Relaxed structures from a DFT study of AlCl3 adsorbed on fluorinated α-Al2O3(0001), with 15.3 bridging F per nm²

They can include metastable forms and reference structures, such as a clean host or a free molecule. Learned potentials proposed many of the starting structures, and made any amorphous part.

A slab (Al43Cl3F42O42), relaxed in r2SCAN+rVV10 with the first 28 atoms held:
130
Lattice="12.5758 0 0 -6.2879 10.891 0 0 0 27" pbc="T T F"
F 10.91 0.639 5
F 1.387 1.123 5.001
F 3.873 1.349 5.001
F 6.419 2.195 5.001
F 9.472 2.679 5
F -0.618 2.905 5
F 1.928 3.751 5
F 4.981 4.235 5
F 7.466 4.461 5
F -2.563 5.307 5
F 0.489 5.791 5
F 2.975 6.017 5
F 5.521 6.863 5
F -4.002 7.347 5
F -1.516 7.573 5
F 1.03 8.419 5.001
F 4.082 8.903 5
F 6.568 9.129 5
F -3.462 9.975 5
F -0.409 10.459 5
F 2.077 10.684 5
Al 5.391 1.038 5.824
Al 0.899 2.593 5.824
Al 8.984 4.149 5.824
Al 4.492 5.705 5.824
Al 0.001 7.261 5.824
Al -4.49 8.817 5.824
Al 3.594 10.373 5.824
Al 2.696 0.518 6.153
Al 10.78 2.074 6.152
Al 6.29 3.631 6.152
Al 1.797 5.186 6.152
Al -2.694 6.742 6.151
Al 5.391 8.299 6.151
Al 0.899 9.855 6.151
O 4.28 0.076 7.065
O 6.778 0.556 7.064
O 9.604 0.924 7.064
O -0.211 1.633 7.064
O 2.287 2.115 7.068
O 5.114 2.481 7.066
O 7.873 3.188 7.064
O 10.372 3.668 7.064
O 0.625 4.036 7.068
O 3.382 4.743 7.066
O 5.879 5.222 7.067
O 8.706 5.591 7.064
O -1.11 6.3 7.064
O 1.389 6.779 7.065
O 4.214 7.146 7.065
O 6.975 7.855 7.064
O -3.103 8.335 7.064
O -0.276 8.703 7.065
O 2.482 9.412 7.063
O 4.981 9.891 7.064
O -4.768 10.259 7.064
Al 0.001 0 7.879
Al 8.086 1.556 7.88
Al 3.597 3.112 7.88
Al -0.899 4.668 7.879
Al 7.188 6.223 7.881
Al 2.696 7.781 7.876
Al -1.797 9.335 7.88
Al 5.392 1.035 8.424
Al 0.9 2.594 8.427
Al 8.984 4.148 8.425
Al 4.494 5.704 8.424
Al -0.002 7.263 8.422
Al -4.492 8.815 8.424
Al 3.593 10.373 8.423
O 8.361 0.111 9.239
O 11.188 0.482 9.238
O 1.111 0.959 9.235
O 3.869 1.667 9.236
O 6.698 2.038 9.237
O 9.198 2.516 9.239
O -0.622 3.225 9.238
O 7.463 4.779 9.238
O -2.286 5.15 9.239
O 0.211 5.631 9.236
O 2.973 6.327 9.244
O 5.8 6.705 9.238
O 8.299 7.183 9.239
O -1.521 7.892 9.239
O 1.308 8.259 9.239
O 3.806 8.738 9.233
O 6.564 9.447 9.237
O -3.184 9.816 9.237
O -0.684 10.295 9.239
O 2.211 3.601 9.254
O 4.699 4.076 9.252
Al 1.785 5.191 10.145
Al 2.691 0.511 10.156
Al 10.78 2.073 10.161
Al 6.293 3.629 10.16
Al -2.695 6.742 10.163
Al 5.392 8.298 10.158
Al 0.898 9.854 10.162
Al 8.087 1.554 10.476
Al 3.598 3.095 10.477
Al -0.903 4.666 10.475
Al 7.186 6.223 10.478
Al 2.696 7.784 10.469
Al -1.796 9.335 10.476
Al 6.286 10.889 10.475
F 7.055 0.401 11.306
F 9.601 1.238 11.306
F -0.483 1.469 11.305
F 2.545 1.95 11.287
F 5.115 2.787 11.3
F 7.604 3.025 11.306
F -1.927 3.51 11.308
F 0.623 4.344 11.289
F 6.155 5.063 11.301
F 8.702 5.907 11.307
F -1.381 6.136 11.306
F 1.678 6.614 11.302
F 4.21 7.463 11.293
F 6.701 7.693 11.306
F -2.826 8.18 11.307
F -0.28 9.019 11.306
F 2.21 9.248 11.306
F 5.254 9.735 11.303
F -4.775 10.568 11.302
F -2.283 10.806 11.304
F 3.104 4.553 11.388
Al 3.147 4.747 14
Cl 4.706 6.11 14.076
Cl 3.568 2.723 14.17
Cl 1.202 5.41 14.266

A slab (Al43Cl3F42O42), relaxed in r2SCAN+rVV10 with the first 28 atoms held:
130
Lattice="12.5758 0 0 -6.2879 10.891 0 0 0 27" pbc="T T F"
F 10.91 0.639 5
F 1.387 1.123 5.001
F 3.873 1.349 5.001
F 6.419 2.195 5.001
F 9.472 2.679 5
F -0.618 2.905 5
F 1.928 3.751 5
F 4.981 4.235 5
F 7.466 4.461 5
F -2.563 5.307 5
F 0.489 5.791 5
F 2.975 6.017 5
F 5.521 6.863 5
F -4.002 7.347 5
F -1.516 7.573 5
F 1.03 8.419 5.001
F 4.082 8.903 5
F 6.568 9.129 5
F -3.462 9.975 5
F -0.409 10.459 5
F 2.077 10.684 5
Al 5.391 1.038 5.824
Al 0.899 2.593 5.824
Al 8.984 4.149 5.824
Al 4.492 5.705 5.824
Al 0.001 7.261 5.824
Al -4.49 8.817 5.824
Al 3.594 10.373 5.824
Al 2.696 0.518 6.153
Al 10.78 2.074 6.153
Al 6.29 3.631 6.152
Al 1.797 5.186 6.152
Al -2.694 6.742 6.151
Al 5.391 8.299 6.152
Al 0.899 9.854 6.152
O 4.28 0.077 7.065
O 6.778 0.556 7.065
O 9.605 0.924 7.066
O -0.211 1.632 7.066
O 2.286 2.114 7.068
O 5.115 2.481 7.066
O 7.874 3.187 7.065
O 10.372 3.668 7.065
O 0.624 4.035 7.068
O 3.381 4.742 7.066
O 5.879 5.223 7.066
O 8.706 5.591 7.064
O -1.11 6.3 7.063
O 1.39 6.779 7.065
O 4.214 7.146 7.066
O 6.975 7.855 7.064
O -3.103 8.336 7.065
O -0.276 8.703 7.066
O 2.483 9.412 7.065
O 4.981 9.891 7.066
O -4.768 10.26 7.066
Al 0.001 0 7.883
Al 8.086 1.556 7.882
Al 3.597 3.111 7.879
Al -0.899 4.668 7.879
Al 7.188 6.224 7.881
Al 2.695 7.781 7.881
Al -1.797 9.336 7.882
Al 5.392 1.035 8.425
Al 0.899 2.593 8.428
Al 8.983 4.148 8.425
Al 4.494 5.705 8.424
Al -0.002 7.264 8.422
Al -4.491 8.816 8.425
Al 3.594 10.372 8.426
O 8.362 0.111 9.242
O 11.189 0.481 9.242
O 1.113 0.962 9.242
O 3.868 1.668 9.236
O 6.698 2.038 9.239
O 9.197 2.516 9.241
O -0.622 3.224 9.24
O 4.7 4.076 9.249
O 7.463 4.779 9.239
O -2.287 5.15 9.24
O 0.209 5.629 9.231
O 2.974 6.328 9.245
O 5.801 6.706 9.237
O 8.299 7.184 9.24
O -1.52 7.892 9.24
O 1.309 8.259 9.24
O 3.806 8.737 9.241
O 6.565 9.448 9.24
O -3.184 9.817 9.24
O -0.684 10.295 9.241
O 2.209 3.599 9.255
Al 1.784 5.19 10.142
Al 2.694 0.514 10.163
Al 10.78 2.073 10.165
Al 6.292 3.629 10.162
Al -2.695 6.742 10.163
Al 5.392 8.297 10.161
Al 0.9 9.853 10.164
Al 8.086 1.555 10.479
Al 3.597 3.101 10.474
Al -0.904 4.666 10.475
Al 7.188 6.223 10.476
Al 2.696 7.779 10.479
Al -1.795 9.334 10.478
Al -6.288 10.89 10.48
F 7.055 0.4 11.309
F 9.6 1.24 11.309
F -0.484 1.469 11.31
F 2.566 1.954 11.307
F 5.112 2.783 11.297
F 7.6 3.026 11.309
F -1.928 3.511 11.31
F 0.62 4.356 11.293
F 6.151 5.069 11.299
F 8.702 5.907 11.307
F -1.381 6.137 11.306
F 1.656 6.614 11.29
F 4.214 7.453 11.301
F 6.702 7.692 11.307
F -2.826 8.18 11.308
F -0.28 9.018 11.308
F 2.21 9.245 11.311
F 5.256 9.732 11.307
F -4.772 10.574 11.309
F -2.28 10.804 11.307
F 3.108 4.567 11.372
Al 3.137 4.825 14.058
Cl 1.597 3.449 14.201
Cl 5.094 4.164 14.2
Cl 2.746 6.856 14.216

A slab (Al43Cl3F42O42), relaxed in r2SCAN+rVV10 with the first 28 atoms held:
130
Lattice="12.5758 0 0 -6.2879 10.891 0 0 0 27" pbc="T T F"
F 10.91 0.639 5
F 1.387 1.123 5.001
F 3.873 1.349 5.001
F 6.419 2.195 5.001
F 9.472 2.679 5
F -0.618 2.905 5
F 1.928 3.751 5
F 4.981 4.235 5
F 7.466 4.461 5
F -2.563 5.307 5
F 0.489 5.791 5
F 2.975 6.017 5
F 5.521 6.863 5
F -4.002 7.347 5
F -1.516 7.573 5
F 1.03 8.419 5.001
F 4.082 8.903 5
F 6.568 9.129 5
F -3.462 9.975 5
F -0.409 10.459 5
F 2.077 10.684 5
Al 5.391 1.038 5.824
Al 0.899 2.593 5.824
Al 8.984 4.149 5.824
Al 4.492 5.705 5.824
Al 0.001 7.261 5.824
Al -4.49 8.817 5.824
Al 3.594 10.373 5.824
Al 2.696 0.519 6.153
Al 10.78 2.075 6.153
Al 6.289 3.631 6.153
Al 1.797 5.186 6.153
Al -2.694 6.742 6.152
Al 5.39 8.298 6.152
Al 0.899 9.854 6.153
O 4.28 0.076 7.066
O 6.778 0.556 7.066
O 9.605 0.924 7.066
O -0.211 1.632 7.066
O 2.287 2.112 7.066
O 5.114 2.48 7.066
O 7.873 3.188 7.066
O 10.372 3.667 7.065
O 0.622 4.036 7.066
O 3.381 4.744 7.066
O 5.88 5.224 7.066
O 8.707 5.591 7.065
O -1.11 6.3 7.066
O 1.389 6.779 7.066
O 4.215 7.147 7.066
O 6.975 7.855 7.065
O -3.102 8.335 7.065
O -0.277 8.703 7.066
O 2.483 9.412 7.066
O 4.981 9.891 7.065
O -4.768 10.259 7.066
Al 0 0 7.88
Al 8.085 1.556 7.882
Al 3.594 3.112 7.881
Al -0.897 4.667 7.881
Al 7.188 6.223 7.88
Al 2.695 7.78 7.881
Al -1.795 9.336 7.881
Al 5.392 1.037 8.425
Al 0.899 2.593 8.426
Al 8.983 4.148 8.425
Al 4.492 5.705 8.426
Al 0.001 7.261 8.426
Al -4.49 8.817 8.422
Al 3.593 10.374 8.425
O 8.361 0.113 9.242
O 11.189 0.484 9.24
O 1.113 0.96 9.244
O 3.871 1.67 9.238
O 6.697 2.038 9.242
O 9.197 2.517 9.242
O -0.621 3.224 9.242
O 2.206 3.594 9.242
O 4.705 4.073 9.242
O 7.462 4.78 9.24
O -2.284 5.149 9.238
O 0.214 5.629 9.242
O 2.972 6.336 9.242
O 5.8 6.707 9.244
O 8.298 7.185 9.239
O -1.521 7.892 9.244
O 1.307 8.261 9.242
O 3.806 8.74 9.238
O 6.566 9.448 9.239
O -3.184 9.817 9.239
O -0.683 10.295 9.24
Al 2.699 0.52 10.155
Al 10.78 2.075 10.164
Al 6.288 3.63 10.164
Al 1.797 5.186 10.164
Al -2.694 6.739 10.154
Al 5.387 8.3 10.154
Al 0.899 9.853 10.164
Al -0.001 0.001 10.477
Al 8.085 1.556 10.478
Al 3.593 3.111 10.478
Al -0.897 4.669 10.477
Al 7.187 6.222 10.477
Al 2.697 7.778 10.478
Al -1.795 9.336 10.477
F 7.056 0.4 11.31
F 9.601 1.242 11.31
F -0.483 1.468 11.311
F 2.562 1.952 11.307
F 5.108 2.797 11.31
F 7.599 3.025 11.31
F -1.927 3.514 11.31
F 0.617 4.355 11.311
F 3.107 4.579 11.311
F 6.158 5.071 11.311
F 8.707 5.903 11.297
F -1.385 6.141 11.306
F 1.668 6.624 11.311
F 4.216 7.465 11.306
F 6.714 7.705 11.308
F -2.842 8.184 11.307
F -0.283 9.02 11.311
F 2.211 9.248 11.31
F 5.25 9.735 11.296
F -4.768 10.561 11.309
F -2.279 10.811 11.298
Al -4.505 8.79 14.232
Cl 7.835 6.735 14.302
Cl -2.609 9.616 14.306
Cl 6.407 10.018 14.305

A slab (Al43Cl3F42O42), relaxed in r2SCAN+rVV10 with the first 28 atoms held:
130
Lattice="12.5758 0 0 -6.2879 10.891 0 0 0 27" pbc="T T F"
F 10.91 0.639 5
F 1.387 1.123 5.001
F 3.873 1.349 5.001
F 6.419 2.195 5.001
F 9.472 2.679 5
F -0.618 2.905 5
F 1.928 3.751 5
F 4.981 4.235 5
F 7.466 4.461 5
F -2.563 5.307 5
F 0.489 5.791 5
F 2.975 6.017 5
F 5.521 6.863 5
F -4.002 7.347 5
F -1.516 7.573 5
F 1.03 8.419 5.001
F 4.082 8.903 5
F 6.568 9.129 5
F -3.462 9.975 5
F -0.409 10.459 5
F 2.077 10.684 5
Al 5.391 1.038 5.824
Al 0.899 2.593 5.824
Al 8.984 4.149 5.824
Al 4.492 5.705 5.824
Al 0.001 7.261 5.824
Al -4.49 8.817 5.824
Al 3.594 10.373 5.824
Al 2.696 0.519 6.153
Al 10.78 2.074 6.153
Al 6.289 3.631 6.153
Al 1.797 5.186 6.153
Al -2.694 6.742 6.153
Al 5.391 8.298 6.153
Al 0.899 9.854 6.153
O 4.28 0.076 7.066
O 6.779 0.556 7.066
O 9.604 0.924 7.068
O -0.212 1.632 7.066
O 2.287 2.112 7.067
O 5.114 2.48 7.067
O 7.873 3.188 7.066
O 10.372 3.667 7.066
O 0.622 4.035 7.066
O 3.381 4.744 7.066
O 5.88 5.224 7.066
O 8.707 5.592 7.066
O -1.109 6.299 7.066
O 1.389 6.779 7.066
O 4.215 7.148 7.066
O 6.975 7.856 7.066
O -3.103 8.336 7.066
O -0.276 8.703 7.066
O 2.483 9.412 7.068
O 4.981 9.891 7.066
O -4.767 10.259 7.067
Al 0.001 0 7.883
Al 8.085 1.558 7.882
Al 3.594 3.113 7.882
Al -0.897 4.667 7.883
Al 7.188 6.224 7.882
Al 2.695 7.779 7.882
Al -1.795 9.335 7.88
Al 5.39 1.038 8.424
Al 0.9 2.593 8.427
Al 8.985 4.149 8.426
Al 4.492 5.707 8.427
Al 0 7.258 8.425
Al -4.49 8.817 8.427
Al 3.594 10.373 8.428
O 8.358 0.113 9.25
O 11.189 0.482 9.243
O 1.113 0.961 9.243
O 3.871 1.668 9.242
O 6.699 2.036 9.241
O 9.198 2.516 9.242
O -0.62 3.224 9.243
O 2.207 3.594 9.243
O 4.706 4.073 9.241
O 7.464 4.782 9.239
O -2.285 5.149 9.242
O 0.215 5.628 9.243
O 2.973 6.337 9.244
O 5.799 6.707 9.243
O 8.299 7.185 9.243
O -1.521 7.891 9.239
O 1.309 8.26 9.238
O 3.807 8.742 9.244
O 6.566 9.448 9.243
O -3.183 9.818 9.245
O -0.684 10.297 9.24
Al 2.697 0.52 10.165
Al 10.782 2.074 10.165
Al 6.291 3.634 10.155
Al 1.799 5.186 10.166
Al -2.694 6.74 10.165
Al 5.391 8.299 10.166
Al 0.898 9.848 10.152
Al 0.003 0 10.479
Al 8.088 1.559 10.479
Al 3.595 3.112 10.479
Al -0.896 4.667 10.479
Al 7.187 6.224 10.478
Al 2.696 7.781 10.48
Al -1.798 9.33 10.474
F 7.036 0.408 11.323
F 9.601 1.238 11.308
F -0.483 1.468 11.312
F 2.567 1.955 11.31
F 5.119 2.79 11.298
F 7.601 3.031 11.303
F -1.926 3.511 11.311
F 0.619 4.354 11.312
F 3.112 4.58 11.312
F 6.156 5.067 11.307
F 8.701 5.908 11.31
F -1.383 6.136 11.311
F 1.667 6.626 11.311
F 4.21 7.468 11.313
F 6.701 7.692 11.312
F -2.824 8.178 11.312
F -0.276 9.012 11.29
F 2.205 9.255 11.307
F 5.262 9.737 11.312
F -4.767 10.576 11.311
F -2.269 10.803 11.314
Al 6.072 0.736 14.235
Cl 7.948 1.612 14.281
Cl 4.369 1.912 14.284
Cl -0.407 9.573 14.377
